Relaxed structures: Fm-3m Ca(110) on Cm ScAl3N4(010) [wurtzite (11-20)]

5 cells of Ca(110) on 2 of ScAl3N4(010), with [001] along [001]; the film is strained by +3.0% and +0.7% in the plane and −0.2% along its normal. The learned potential PET-MAD placed the film on the substrate, for up to three pairs of terminations. DFT then relaxed up to 6 Å on each side of the interface, with the rest of the substrate held and the rest of the film rigid, and the same atoms of each slab alone.

The strained slab of Fm-3m Ca(110) alone (Ca30), relaxed in r2SCAN+rVV10:
30
Lattice="5.592 0 0 0.0007 20.2223 0 0 0 23.04" pbc="T T F"
Ca 3.001 1.066 6.748
Ca 3 9.157 6.75
Ca 3.001 17.244 6.749
Ca 3.001 5.111 6.753
Ca 3 13.201 6.75
Ca 0.203 3.088 8.6
Ca 0.203 7.131 8.6
Ca 0.201 11.176 8.601
Ca 0.204 15.222 8.602
Ca 0.203 19.267 8.598
Ca 2.999 1.063 10.521
Ca 3 5.106 10.524
Ca 2.999 9.148 10.524
Ca 3 13.194 10.524
Ca 3 17.24 10.524
Ca 0.204 3.079 12.49
Ca 0.204 7.123 12.49
Ca 0.204 11.168 12.49
Ca 0.204 15.212 12.49
Ca 0.204 19.256 12.49
Ca 2.998 1.054 14.426
Ca 2.998 5.099 14.426
Ca 2.998 9.143 14.426
Ca 2.999 13.188 14.426
Ca 2.999 17.232 14.426
Ca 0.203 3.075 16.292
Ca 0.203 7.12 16.292
Ca 0.203 11.164 16.292
Ca 0.203 15.208 16.292
Ca 0.203 19.253 16.292
